Relaxed crystal structures

Tm2Pt (Pnma), relaxed in r2SCAN:
{"group": "Pnma", "cell": {"a": 6.994, "b": 4.694, "c": 8.604}, "sites": [["Tm", "4c", 0.0096, 0.25, 0.1672], ["Tm", "4c", 0.1438, 0.25, 0.5804], ["Pt", "4c", 0.2412, 0.25, 0.9067]]}

Ca2Pt (Pnma), relaxed in r2SCAN:
{"group": "Pnma", "cell": {"a": 7.631, "b": 4.493, "c": 9.092}, "sites": [["Ca", "4c", 0.0228, 0.25, 0.166], ["Ca", "4c", 0.146, 0.25, 0.5693], ["Pt", "4c", 0.2558, 0.25, 0.8813]]}

Ba2Pt (Pnma), relaxed in r2SCAN:
{"group": "Pnma", "cell": {"a": 15.398, "b": 4.618, "c": 7.546}, "sites": [["Ba", "4c", 0.9629, 0.25, 0.2239], ["Ba", "4c", 0.2848, 0.25, 0.7069], ["Pt", "4c", 0.1304, 0.25, 0.9842]]}

Ba2PtH2 (Pnma), no spin, relaxed in r2SCAN:
{"group": "Pnma", "cell": {"a": 15.546, "b": 4.275, "c": 7.337}, "sites": [["Ba", "4c", 0.9583, 0.25, 0.2672], ["Ba", "4c", 0.2991, 0.25, 0.7828], ["Pt", "4c", 0.1291, 0.25, 1.0136], ["H", "4c", 0.4606, 0.25, 0.8744], ["H", "4c", 0.1594, 0.25, 0.5371]]}

La2Pt (Pnma), relaxed in r2SCAN:
{"group": "Pnma", "cell": {"a": 11.236, "b": 4.874, "c": 6.749}, "sites": [["La", "4c", 0.2035, 0.25, 0.1399], ["La", "4c", 0.0253, 0.25, 0.6893], ["Pt", "4c", 0.9085, 0.25, 0.0861]]}

La2Os (Pnma), no spin, relaxed in r2SCAN:
{"group": "Pnma", "cell": {"a": 11.832, "b": 4.436, "c": 7.023}, "sites": [["La", "4c", 0.2024, 0.25, 0.1431], ["La", "4c", 0.0358, 0.25, 0.7181], ["Os", "4c", 0.9064, 0.25, 0.0649]]}

CaYPt (Pnma), relaxed in r2SCAN:
{"group": "Pnma", "cell": {"a": 7.731, "b": 4.565, "c": 8.859}, "sites": [["Ca", "4c", 0.021, 0.25, 0.1677], ["Y", "4c", 0.1478, 0.25, 0.5738], ["Pt", "4c", 0.2747, 0.25, 0.8917]]}

La2Pt (Pnma), relaxed in r2SCAN:
{"group": "Pnma", "cell": {"a": 14.041, "b": 4.294, "c": 6.839}, "sites": [["La", "4c", 0.2514, 0.25, 0.0341], ["La", "4c", 0.0039, 0.25, 0.7579], ["Pt", "4c", 0.8722, 0.25, 0.1038]]}

Sr2Pt (Pnma), relaxed in r2SCAN:
{"group": "Pnma", "cell": {"a": 14.74, "b": 4.418, "c": 7.099}, "sites": [["Sr", "4c", 0.9607, 0.25, 0.2283], ["Sr", "4c", 0.2875, 0.25, 0.721], ["Pt", "4c", 0.1303, 0.25, 0.9901]]}

Sr2PtH2 (Pnma), no spin, relaxed in r2SCAN:
{"group": "Pnma", "cell": {"a": 14.765, "b": 4.012, "c": 6.992}, "sites": [["Sr", "4c", 0.9594, 0.25, 0.2734], ["Sr", "4c", 0.3004, 0.25, 0.7858], ["Pt", "4c", 0.1258, 0.25, 0.0076], ["H", "4c", 0.46, 0.25, 0.877], ["H", "4c", 0.1633, 0.25, 0.5423]]}
